Relaxed crystal structures

BaAu4Al4 (I4/m), relaxed in r2SCAN:
{"group": "I4/m", "cell": {"a": 8.919, "c": 4.766}, "sites": [["Ba", "2a", 0, 0, 0], ["Au", "8h", 0.1947, 0.3304, 0], ["Al", "8h", 0.114, 0.6065, 0]]}

La3Au4Al4 (Immm), relaxed in r2SCAN:
{"group": "Immm", "cell": {"a": 4.282, "b": 4.407, "c": 26.808}, "sites": [["La", "2a", 0, 0, 0], ["La", "4j", 0.5, 0, 0.3494], ["Au", "4i", 0, 0, 0.4473], ["Au", "4j", 0.5, 0, 0.1962], ["Al", "4i", 0, 0, 0.2506], ["Al", "4j", 0.5, 0, 0.1003]]}

LaAu2AlGe (P4/nmm), relaxed in r2SCAN:
{"group": "P4/nmm", "origin": 2, "cell": {"a": 4.398, "c": 10.743}, "sites": [["La", "2c", 0.25, 0.25, 0.2398], ["Au", "2a", 0.75, 0.25, 0], ["Au", "2c", 0.25, 0.25, 0.625], ["Al", "2b", 0.75, 0.25, 0.5], ["Ge", "2c", 0.25, 0.25, 0.8611]]}

LuAuAl (Pnma), relaxed in r2SCAN:
{"group": "Pnma", "cell": {"a": 7.014, "b": 4.382, "c": 7.709}, "sites": [["Lu", "4c", 0.0084, 0.25, 0.6987], ["Al", "4c", 0.1745, 0.25, 0.0787], ["Au", "4c", 0.7843, 0.25, 0.0949]]}

LuAuAl (P-62m), relaxed in PBEsol:
{"group": "P-62m", "cell": {"a": 7.104, "c": 4.007}, "sites": [["Lu", "3f", 0.4142, 0, 0], ["Au", "1a", 0, 0, 0], ["Au", "2d", "1/3", "2/3", 0.5], ["Al", "3g", 0.755, 0, 0.5]]}
